Relaxed structures from a DFT study of an O vacancy near the interface of monoclinic HfO2(001) on amorphous SiO2

They can include metastable forms and reference structures, such as a clean host or a free molecule. Learned potentials proposed many of the starting structures, and made any amorphous part.

A periodic cell (Hf50O177Si39), relaxed in HSE06:
266
Lattice="11.4649 0 0 0.1224 11.5557 0 0 0 26.6217" pbc="T T T"
O 10.504 1.835 0.111
O 0.53 4.087 0.059
O 2.881 8.651 0.096
O 7.942 8.841 0.109
O 3.461 11.332 0.106
O 1.184 6.742 0.218
O 6.157 4.16 0.316
O 2.784 2.306 0.518
O 9.635 5.303 0.529
O 0.592 9.313 0.518
O 7.463 0.268 0.616
Hf 5.697 11.414 0.676
O 5.454 7.027 0.765
Hf 3.545 6.789 0.954
Hf 10 9.021 0.977
Hf 0.788 2.239 1.229
Hf 7.757 4.496 1.256
Hf 9.127 0.798 1.41
Hf 4.727 3.2 1.396
Hf 0.128 5.594 1.59
Hf 2.41 10.104 1.562
Hf 6.818 8.005 1.683
O 1.2 0.323 1.787
O 8.314 2.694 1.819
O 3.616 4.91 1.765
O 5.85 9.746 1.894
O 10.628 7.36 2.011
O 5.468 1.453 2.364
O 10.127 10.698 2.402
O 0.907 3.783 2.548
O 7.741 6.177 2.469
O 3.285 8.362 2.574
O 10.823 1.752 2.743
O 8.616 8.676 2.724
O 6.303 4.025 2.832
O 1.674 6.276 2.828
O 3.848 10.963 2.812
O 3.542 2.859 3.231
O 10.323 5.123 3.232
O 8.141 0.564 3.282
O 1.244 9.742 3.273
O 5.888 7.593 3.497
Hf 0.216 0.007 3.658
Hf 7.146 2.297 3.691
Hf 2.62 4.625 3.7
Hf 9.492 6.976 3.716
Hf 4.837 9.357 3.762
Hf 3.971 1.063 4.039
Hf 1.768 7.938 4.135
Hf 8.665 10.309 4.101
Hf 10.857 3.36 4.161
Hf 6.316 5.699 4.182
O 1.936 0.795 4.418
O 8.855 3.041 4.515
O 4.32 5.398 4.483
O 6.655 10.04 4.467
O 11.225 7.565 4.572
O 5.86 1.332 5.037
O 10.543 10.564 5.049
O 1.304 3.646 5.104
O 8.216 5.941 5.123
O 3.64 8.26 5.164
O 11.153 1.475 5.34
O 6.607 3.793 5.389
O 2.065 6.084 5.418
O 8.953 8.394 5.378
O 4.39 10.725 5.385
O 3.593 2.058 5.902
O 1.363 8.98 5.922
O 8.279 11.316 5.92
O 10.495 4.39 5.959
O 5.954 6.604 6.055
Hf 1.593 1.744 6.287
Hf 10.852 8.626 6.347
Hf 6.293 10.959 6.314
Hf 8.481 4.064 6.351
Hf 3.926 6.366 6.38
Hf 9.903 0.427 6.712
Hf 5.318 2.765 6.712
Hf 0.771 5.071 6.792
Hf 7.694 7.36 6.801
Hf 3.103 9.656 6.758
O 2.14 11.451 7.046
O 8.966 2.242 7.142
O 4.366 4.544 7.143
O 6.719 9.135 7.113
O 11.312 6.863 7.243
O 10.869 10.286 7.647
O 6.198 1.059 7.658
O 1.644 3.358 7.713
O 8.568 5.659 7.774
O 3.988 7.96 7.771
O 0.098 1.292 7.948
O 7.018 3.626 7.995
O 2.44 5.914 8.041
O 9.348 8.198 8.041
O 4.786 10.509 8.009
O 8.81 0.079 8.511
O 4.273 2.446 8.525
O 1.988 9.302 8.503
O 11.148 4.709 8.619
O 6.673 7.039 8.694
Hf 7.902 1.867 8.903
Hf 1.081 11.117 8.874
Hf 3.317 4.218 8.975
Hf 5.659 8.806 8.981
Hf 10.225 6.515 9.072
Hf 4.686 0.628 9.28
Hf 0.154 2.896 9.374
Hf 7.096 5.206 9.438
Hf 9.369 9.839 9.364
Hf 2.48 7.562 9.453
O 2.702 0.271 9.651
O 7.356 9.568 9.739
O 9.631 2.433 9.871
O 5.094 4.896 9.862
O 0.524 7.094 9.929
O 11.254 10.128 10.199
O 6.557 0.815 10.261
O 2.013 3.189 10.302
O 8.958 5.372 10.401
O 4.425 7.766 10.382
O 0.463 0.99 10.546
O 7.329 3.275 10.529
O 2.841 5.608 10.642
O 9.691 7.913 10.731
O 4.307 1.662 11.052
O 2.13 8.817 11.099
O 8.973 10.96 11.124
O 11.247 3.866 11.254
Hf 2.321 1.199 11.523
O 6.716 6.112 11.521
Hf 9.213 3.62 11.586
Hf 4.716 5.903 11.641
Hf 7.06 10.439 11.618
Hf 0.128 8.249 11.71
Hf 6.124 2.187 11.796
Hf 10.755 11.527 11.83
Hf 3.924 9.435 11.853
Hf 1.55 4.591 12.028
O 3.054 11.108 12.262
Hf 8.42 7.02 12.388
O 7.537 8.749 12.393
O 5.014 3.861 12.498
O 1.469 6.87 12.579
O 11.015 9.832 12.707
O 9.637 1.638 12.804
O 2.536 2.89 12.839
O 7.198 0.667 12.883
O 7.615 3.063 13.036
O 4.035 7.673 12.97
O 5.44 10.514 13.049
O 0.715 0.639 13.141
O 9.349 4.934 13.088
O 10.49 7.059 13.17
O 3.283 5.374 13.279
Si 3.987 3.113 13.539
O 4.769 1.599 13.582
Si 8.246 1.697 13.644
Si 2.732 6.878 13.581
O 0.472 4.769 13.65
Si 10.587 5.572 13.936
Si 5.026 0.056 14.214
O 1.608 9.825 14.264
O 8.087 6.915 14.37
Si 0.831 11.277 14.463
O 3.914 11.057 15.049
O 3.882 3.495 15.059
O 2.334 7.416 15.056
O 10.791 11.013 15.056
O 8.191 1.673 15.267
O 6.126 0.246 15.368
O 10.413 5.369 15.536
Si 1.631 8.8 15.529
O 8.981 9.092 15.563
O 1.512 0.407 15.714
Si 8.24 7.648 15.776
O 11.552 8.64 15.955
Si 10.368 9.762 16.009
Si 6.881 1.377 16.225
Si 2.904 11.129 16.29
O 5.992 2.731 16.43
O 6.782 7.852 16.419
Si 4.601 3.577 16.488
O 2.47 9.601 16.672
O 4.771 5.154 16.767
O 9.037 6.873 16.986
Si 10.263 5.831 17.075
O 3.424 0.33 17.549
O 3.532 2.973 17.524
O 10.252 10.312 17.506
O 0.16 6.548 17.569
O 7.197 0.767 17.685
O 4.582 7.701 17.651
Si 6.09 8.308 17.785
Si 4.205 6.143 17.924
O 6.319 9.894 17.877
O 2.627 5.993 18.126
O 10.027 4.665 18.218
Si 3.083 1.688 18.371
O 1.51 1.697 18.698
Si 7.036 11.078 18.711
Si 1.206 6.361 18.775
Si 10.073 10.582 19.071
O 4.984 5.652 19.248
O 6.659 7.686 19.184
O 10.747 0.373 19.446
O 8.475 10.69 19.362
O 1.33 7.712 19.631
O 3.983 1.718 19.692
Si 10.719 4.371 19.687
O 0.66 5.175 19.725
Si 0.394 1.461 19.851
O 10.755 9.386 19.928
O 5.963 11.387 19.873
O 11.033 2.828 19.996
Si 6.144 6.426 20.051
O 7.382 5.446 20.321
Si 0.733 8.913 20.5
O 1.828 10.117 20.458
Si 4.828 0.782 20.688
O 9.795 4.854 20.926
O 1.194 0.992 21.201
O 5.837 1.717 21.517
O 5.462 6.821 21.475
Si 8.33 5.009 21.552
Si 2.207 11.23 21.586
O 3.811 11.539 21.555
O 5.227 4.198 21.991
O 0.558 8.475 22.054
O 7.75 3.593 22.15
Si 6.249 3.002 22.377
Si 5.035 5.703 22.564
O 8.298 6.191 22.684
O 1.726 10.601 23.022
O 3.545 5.83 23.108
Si 0.754 9.329 23.411
O 6.005 5.845 23.849
O 6.06 2.476 23.905
O 10.784 9.812 23.949
Si 7.4 6.611 23.983
O 7.125 8.173 24.249
O 10.143 0.697 24.337
O 11.246 2.98 24.425
O 1.71 4.679 24.367
O 8.29 10.41 24.495
O 3.534 1.432 24.596
Si 3.22 5.177 24.563
O 1.339 8.409 24.602
O 10.713 5.496 24.764
Si 9.816 10.763 24.803
Si 4.809 2.434 24.904
O 4.142 3.892 24.93
Si 0.336 4.356 25.072
Si 11.103 1.608 25.215
O 8.152 6.031 25.298
Si 7.282 9.415 25.293
O 1.138 1.074 25.684
O 3.45 6.219 25.715
O 5.954 10.201 25.715
Si 9.687 6.213 25.779
Si 2.772 1.099 25.99
O 10.147 7.717 26.015
Si 1.383 8.222 26.2
O 5.213 1.836 26.374
O 9.978 10.76 26.419

A periodic cell (Hf50O177Si39, charge -1, net moment 1 μB), relaxed in HSE06:
266
Lattice="11.4649 0 0 0.1224 11.5557 0 0 0 26.6217" pbc="T T T"
O 10.501 1.838 0.111
O 0.523 4.093 0.062
O 2.872 8.658 0.094
O 7.937 8.843 0.11
O 3.459 11.338 0.099
O 1.175 6.746 0.215
O 6.162 4.171 0.317
O 2.776 2.314 0.512
O 9.629 5.311 0.527
O 0.583 9.319 0.518
O 7.457 0.275 0.613
Hf 5.691 11.422 0.694
O 5.444 7.043 0.761
Hf 3.538 6.799 0.965
Hf 9.993 9.027 0.986
Hf 0.782 2.247 1.236
Hf 7.757 4.502 1.268
Hf 9.119 0.804 1.418
Hf 4.731 3.21 1.405
Hf 0.123 5.601 1.601
Hf 2.406 10.112 1.563
Hf 6.813 8.006 1.692
O 1.196 0.33 1.778
O 8.314 2.7 1.819
O 3.619 4.918 1.761
O 5.858 9.753 1.896
O 10.621 7.366 2.01
O 5.466 1.457 2.358
O 10.122 10.703 2.395
O 7.737 6.183 2.473
O 0.904 3.79 2.55
O 3.283 8.37 2.569
O 10.818 1.758 2.741
O 8.611 8.68 2.725
O 6.3 4.028 2.835
O 1.679 6.283 2.82
O 3.853 10.973 2.793
O 3.545 2.87 3.227
O 10.319 5.131 3.233
O 8.136 0.57 3.281
O 1.244 9.752 3.267
O 5.879 7.596 3.494
Hf 0.213 0.017 3.662
Hf 7.148 2.307 3.706
Hf 2.621 4.635 3.71
Hf 9.485 6.986 3.732
Hf 4.834 9.367 3.765
Hf 3.97 1.07 4.042
Hf 1.766 7.947 4.142
Hf 8.659 10.313 4.113
Hf 10.856 3.369 4.173
Hf 6.314 5.706 4.199
O 1.933 0.81 4.404
O 8.855 3.051 4.515
O 4.319 5.402 4.487
O 6.651 10.037 4.471
O 11.222 7.571 4.568
O 5.857 1.346 5.03
O 10.541 10.579 5.04
O 1.308 3.659 5.103
O 8.214 5.953 5.127
O 3.639 8.273 5.161
O 11.154 1.488 5.333
O 6.61 3.804 5.391
O 2.066 6.097 5.414
O 8.954 8.407 5.382
O 4.383 10.742 5.362
O 3.591 2.066 5.896
O 1.357 8.99 5.907
O 8.274 11.327 5.914
O 10.499 4.398 5.96
O 5.949 6.618 6.056
Hf 1.592 1.754 6.292
Hf 6.284 10.96 6.326
Hf 8.48 4.08 6.366
Hf 3.921 6.378 6.399
Hf 10.85 8.63 6.356
Hf 9.896 0.442 6.712
Hf 5.316 2.773 6.723
Hf 0.779 5.081 6.806
Hf 7.674 7.383 6.84
Hf 3.101 9.669 6.762
O 2.125 11.46 7.021
O 8.963 2.254 7.138
O 4.373 4.554 7.144
O 6.724 9.157 7.133
O 11.314 6.867 7.237
O 10.856 10.299 7.632
O 6.205 1.069 7.652
O 1.647 3.36 7.711
O 8.569 5.667 7.78
O 3.985 7.98 7.767
O 0.089 1.303 7.937
O 7.018 3.634 7.995
O 2.452 5.92 8.039
O 9.359 8.2 8.044
O 4.787 10.54 7.957
O 8.807 0.09 8.503
O 4.272 2.446 8.519
O 1.953 9.318 8.472
O 11.152 4.71 8.617
O 6.661 7.042 8.701
Hf 7.892 1.873 8.907
Hf 1.071 11.122 8.863
Hf 3.323 4.224 8.987
Hf 5.613 8.841 9.048
Hf 10.239 6.521 9.083
Hf 4.675 0.614 9.279
Hf 0.154 2.895 9.376
Hf 9.359 9.852 9.362
Hf 7.094 5.222 9.45
Hf 2.526 7.611 9.468
O 2.672 0.326 9.61
O 7.372 9.558 9.74
O 9.631 2.436 9.864
O 5.106 4.861 9.867
O 0.536 7.093 9.919
O 11.255 10.125 10.19
O 6.554 0.814 10.25
O 2.01 3.182 10.299
O 8.97 5.366 10.407
O 4.463 7.617 10.387
O 0.446 0.991 10.545
O 7.335 3.267 10.531
O 2.839 5.577 10.647
O 9.701 7.894 10.735
O 4.305 1.659 11.047
O 2.116 8.794 11.106
O 8.976 10.964 11.113
O 11.249 3.864 11.255
Hf 2.317 1.199 11.51
O 6.738 6.101 11.526
Hf 9.215 3.613 11.582
Hf 4.723 5.909 11.638
Hf 7.06 10.389 11.634
Hf 0.144 8.23 11.701
Hf 6.124 2.172 11.789
Hf 3.957 9.452 11.769
Hf 10.754 11.51 11.824
Hf 1.558 4.583 12.027
O 3.07 11.118 12.234
Hf 8.442 7.002 12.39
O 5.027 3.842 12.506
O 7.639 8.756 12.46
O 1.471 6.848 12.583
O 11.029 9.817 12.703
O 9.642 1.623 12.806
O 2.539 2.879 12.838
O 7.196 0.654 12.884
O 4.044 7.662 12.937
O 7.62 3.052 13.033
O 5.443 10.505 13.044
O 0.714 0.635 13.143
O 9.361 4.913 13.099
O 10.502 7.04 13.183
O 3.29 5.363 13.286
Si 3.991 3.102 13.531
O 4.772 1.589 13.583
Si 8.246 1.683 13.634
Si 2.752 6.876 13.562
O 0.483 4.745 13.664
Si 10.601 5.551 13.939
Si 5.023 0.045 14.201
O 1.613 9.825 14.264
O 8.094 6.874 14.386
Si 0.827 11.27 14.456
O 2.355 7.415 15.043
O 3.908 11.065 15.046
O 3.875 3.472 15.058
O 10.789 10.995 15.055
O 8.188 1.661 15.262
O 6.118 0.23 15.37
O 10.424 5.352 15.546
Si 1.645 8.793 15.516
O 8.99 9.065 15.58
O 1.498 0.397 15.721
Si 8.245 7.621 15.778
O 0.103 8.625 15.955
Si 10.379 9.741 16.004
Si 6.877 1.365 16.213
Si 2.898 11.123 16.282
O 5.99 2.719 16.434
O 6.787 7.839 16.425
Si 4.598 3.563 16.479
O 2.477 9.593 16.669
O 4.766 5.142 16.762
O 9.033 6.849 17.001
Si 10.264 5.814 17.077
O 3.413 0.322 17.55
O 3.533 2.969 17.527
O 10.268 10.297 17.504
O 0.156 6.538 17.582
O 7.199 0.759 17.678
O 4.582 7.69 17.652
Si 6.09 8.3 17.783
Si 4.205 6.131 17.917
O 6.313 9.886 17.88
O 2.628 5.983 18.136
O 10.033 4.647 18.226
Si 3.08 1.681 18.366
O 1.507 1.701 18.7
Si 7.039 11.072 18.703
Si 1.207 6.352 18.781
Si 10.078 10.574 19.064
O 4.988 5.641 19.242
O 6.655 7.684 19.187
O 10.747 0.368 19.446
O 8.479 10.682 19.353
O 1.331 7.703 19.639
O 3.978 1.708 19.69
Si 10.72 4.363 19.696
O 0.662 5.167 19.737
Si 0.395 1.455 19.852
O 10.758 9.383 19.931
O 5.972 11.387 19.873
O 11.033 2.821 20.013
Si 6.14 6.42 20.048
O 7.38 5.444 20.322
Si 0.735 8.908 20.502
O 1.834 10.109 20.457
Si 4.832 0.779 20.684
O 9.793 4.85 20.932
O 1.198 0.983 21.2
O 5.835 1.721 21.514
O 5.452 6.818 21.469
Si 8.326 5.013 21.555
Si 2.213 11.223 21.585
O 3.817 11.531 21.552
O 5.219 4.199 21.991
O 0.558 8.473 22.056
O 7.744 3.598 22.154
Si 6.242 3.005 22.379
Si 5.029 5.705 22.565
O 8.292 6.201 22.678
O 1.731 10.597 23.02
O 3.539 5.837 23.11
Si 0.75 9.331 23.413
O 6.004 5.851 23.843
O 6.053 2.478 23.904
O 10.78 9.825 23.938
Si 7.397 6.622 23.982
O 7.115 8.182 24.249
O 10.136 0.704 24.337
O 11.242 2.986 24.427
O 1.705 4.684 24.37
O 8.286 10.411 24.492
O 3.529 1.443 24.596
Si 3.213 5.187 24.569
O 1.33 8.412 24.604
O 10.709 5.501 24.763
Si 9.811 10.768 24.803
Si 4.804 2.442 24.909
O 4.143 3.903 24.923
Si 0.331 4.362 25.078
Si 11.099 1.612 25.218
O 8.152 6.04 25.29
Si 7.275 9.423 25.301
O 1.134 1.07 25.67
O 3.443 6.229 25.717
O 5.949 10.212 25.718
Si 9.686 6.222 25.78
Si 2.766 1.105 25.99
O 10.143 7.727 26.01
Si 1.374 8.226 26.204
O 5.209 1.848 26.376
O 9.975 10.762 26.415

A periodic cell (Hf50O177Si39, charge -2), relaxed in HSE06:
266
Lattice="11.4649 0 0 0.1224 11.5557 0 0 0 26.6217" pbc="T T T"
O 10.503 1.841 0.111
O 0.519 4.099 0.065
O 2.867 8.664 0.089
O 7.935 8.845 0.108
O 3.46 11.345 0.089
O 1.169 6.749 0.212
O 6.171 4.183 0.317
O 2.77 2.322 0.504
O 9.626 5.319 0.521
O 0.579 9.325 0.517
O 7.455 0.28 0.611
Hf 5.686 11.43 0.713
O 5.442 7.056 0.752
Hf 3.539 6.809 0.974
Hf 9.991 9.033 0.994
Hf 0.78 2.254 1.244
Hf 7.761 4.507 1.278
Hf 9.115 0.81 1.424
Hf 4.739 3.221 1.413
Hf 0.123 5.609 1.611
Hf 2.406 10.12 1.563
Hf 6.813 8.006 1.7
O 1.197 0.338 1.769
O 8.32 2.705 1.818
O 3.627 4.927 1.757
O 5.867 9.758 1.895
O 10.619 7.371 2.007
O 5.469 1.46 2.352
O 10.122 10.706 2.388
O 7.737 6.188 2.475
O 0.906 3.796 2.553
O 3.285 8.377 2.562
O 10.819 1.763 2.74
O 8.611 8.684 2.724
O 6.303 4.029 2.836
O 1.685 6.288 2.815
O 3.863 10.982 2.772
O 3.551 2.88 3.221
O 10.319 5.139 3.231
O 8.136 0.576 3.279
O 1.248 9.762 3.259
O 5.874 7.599 3.491
Hf 0.217 0.027 3.665
Hf 7.154 2.316 3.72
Hf 2.626 4.643 3.718
Hf 9.484 6.995 3.746
Hf 4.835 9.376 3.768
Hf 3.973 1.076 4.045
Hf 1.769 7.956 4.149
Hf 8.66 10.317 4.122
Hf 10.86 3.379 4.185
Hf 6.316 5.712 4.216
O 1.936 0.823 4.391
O 8.861 3.059 4.515
O 4.323 5.404 4.49
O 6.652 10.037 4.468
O 11.225 7.574 4.565
O 5.859 1.357 5.024
O 10.544 10.595 5.03
O 1.317 3.672 5.102
O 8.22 5.961 5.128
O 3.641 8.285 5.156
O 11.161 1.502 5.327
O 4.381 10.757 5.34
O 6.618 3.813 5.393
O 2.071 6.111 5.41
O 8.962 8.42 5.381
O 3.594 2.076 5.888
O 1.356 9.003 5.891
O 8.276 11.34 5.906
O 10.508 4.404 5.963
O 5.951 6.629 6.054
Hf 1.596 1.764 6.297
Hf 6.282 10.964 6.332
Hf 8.485 4.095 6.38
Hf 3.921 6.386 6.416
Hf 10.855 8.634 6.365
Hf 9.894 0.456 6.711
Hf 5.317 2.778 6.737
Hf 0.794 5.093 6.822
Hf 3.104 9.681 6.77
Hf 7.661 7.402 6.876
O 2.117 11.47 7.002
O 8.965 2.265 7.136
O 6.736 9.177 7.139
O 4.39 4.563 7.15
O 11.322 6.872 7.234
O 6.216 1.076 7.646
O 10.846 10.311 7.618
O 1.652 3.362 7.71
O 8.577 5.67 7.785
O 3.992 7.994 7.753
O 0.083 1.313 7.929
O 4.787 10.567 7.912
O 7.022 3.64 7.997
O 2.469 5.923 8.037
O 9.371 8.204 8.046
O 1.919 9.333 8.44
O 8.807 0.099 8.495
O 4.27 2.442 8.514
O 11.163 4.714 8.62
O 6.656 7.037 8.702
Hf 7.884 1.877 8.91
Hf 1.061 11.123 8.854
Hf 3.333 4.229 8.998
Hf 10.258 6.53 9.095
Hf 5.569 8.87 9.104
Hf 4.664 0.589 9.283
Hf 0.157 2.894 9.378
Hf 9.345 9.864 9.362
Hf 7.096 5.232 9.461
Hf 2.589 7.674 9.489
O 2.646 0.366 9.583
O 7.382 9.55 9.741
O 9.633 2.44 9.86
O 5.121 4.827 9.879
O 0.543 7.11 9.917
O 6.55 0.813 10.241
O 11.252 10.124 10.185
O 2.008 3.18 10.3
O 8.983 5.362 10.413
O 4.507 7.524 10.395
O 0.433 0.993 10.546
O 7.343 3.258 10.535
O 2.849 5.552 10.662
O 9.698 7.884 10.744
O 4.303 1.658 11.047
O 2.104 8.792 11.134
O 8.975 10.972 11.105
O 11.251 3.863 11.258
Hf 2.313 1.195 11.501
O 6.758 6.081 11.534
Hf 9.216 3.609 11.579
Hf 4.732 5.898 11.65
Hf 7.057 10.351 11.64
Hf 0.156 8.22 11.694
Hf 3.97 9.46 11.705
Hf 6.124 2.159 11.782
Hf 10.749 11.499 11.816
Hf 1.565 4.577 12.027
O 3.08 11.126 12.224
Hf 8.455 6.99 12.385
O 5.034 3.823 12.521
O 7.685 8.751 12.498
O 1.47 6.83 12.585
O 11.033 9.812 12.704
O 9.643 1.614 12.81
O 2.537 2.868 12.839
O 7.19 0.646 12.884
O 4.049 7.647 12.922
O 7.619 3.045 13.034
O 5.445 10.491 13.039
O 0.708 0.632 13.144
O 9.367 4.899 13.108
O 10.508 7.029 13.196
O 3.288 5.348 13.303
Si 3.989 3.084 13.529
O 4.768 1.572 13.588
Si 8.242 1.674 13.626
Si 2.762 6.87 13.551
O 0.489 4.729 13.676
Si 10.61 5.538 13.939
Si 5.018 0.026 14.189
O 1.612 9.82 14.264
O 8.095 6.847 14.396
Si 0.82 11.26 14.447
O 2.363 7.41 15.038
O 3.907 11.05 15.048
O 3.865 3.448 15.062
O 10.786 10.982 15.06
O 8.181 1.651 15.259
O 6.108 0.214 15.371
Si 1.647 8.782 15.507
O 10.43 5.343 15.553
O 8.989 9.047 15.595
O 1.49 0.387 15.718
Si 8.242 7.602 15.777
O 0.105 8.607 15.952
Si 10.382 9.723 16
Si 6.871 1.35 16.201
Si 2.89 11.111 16.273
O 5.984 2.705 16.441
O 6.784 7.832 16.427
Si 4.592 3.547 16.474
O 2.47 9.582 16.67
O 4.759 5.127 16.762
O 9.019 6.829 17.011
Si 10.257 5.803 17.078
O 3.399 0.309 17.549
O 3.527 2.962 17.532
O 10.278 10.28 17.506
O 0.14 6.537 17.6
O 4.575 7.678 17.649
O 7.197 0.747 17.673
Si 6.081 8.291 17.778
Si 4.196 6.12 17.911
O 6.298 9.879 17.886
O 2.619 5.975 18.134
O 10.032 4.632 18.228
Si 3.071 1.669 18.36
O 1.499 1.697 18.7
Si 7.035 11.065 18.697
Si 1.2 6.343 18.786
Si 10.077 10.562 19.059
O 4.976 5.633 19.241
O 6.644 7.677 19.185
O 8.477 10.668 19.345
O 10.741 0.359 19.448
O 3.969 1.695 19.687
Si 10.716 4.354 19.697
O 0.659 5.156 19.742
O 1.331 7.69 19.65
Si 0.389 1.447 19.852
O 10.756 9.375 19.936
O 5.979 11.388 19.877
O 11.026 2.811 20.022
Si 6.128 6.414 20.044
O 7.37 5.438 20.316
Si 0.734 8.9 20.506
O 1.833 10.101 20.457
Si 4.83 0.775 20.681
O 9.785 4.847 20.93
O 1.197 0.975 21.197
O 5.825 1.726 21.511
O 5.443 6.817 21.464
Si 8.318 5.015 21.552
Si 2.213 11.216 21.584
O 3.818 11.523 21.55
O 5.212 4.202 21.994
O 0.555 8.47 22.06
O 7.736 3.601 22.153
Si 6.234 3.007 22.38
Si 5.023 5.709 22.568
O 8.284 6.211 22.665
O 1.732 10.592 23.018
O 3.534 5.845 23.113
Si 0.745 9.332 23.416
O 6.005 5.859 23.839
O 6.051 2.478 23.903
O 10.774 9.834 23.927
Si 7.396 6.635 23.977
O 7.109 8.193 24.246
O 10.132 0.711 24.335
O 11.237 2.991 24.43
O 1.707 4.679 24.372
O 8.282 10.416 24.489
O 3.528 1.455 24.594
Si 3.211 5.194 24.575
O 1.322 8.415 24.605
O 10.713 5.509 24.761
Si 9.806 10.773 24.802
Si 4.803 2.45 24.914
O 4.151 3.915 24.914
Si 0.329 4.366 25.083
Si 11.098 1.615 25.219
O 8.16 6.049 25.275
Si 7.271 9.432 25.307
O 1.133 1.068 25.653
O 3.437 6.238 25.719
O 5.946 10.223 25.72
Si 9.689 6.232 25.779
Si 2.762 1.112 25.988
O 10.144 7.737 26.003
Si 1.368 8.23 26.208
O 5.209 1.861 26.378
O 9.974 10.764 26.41
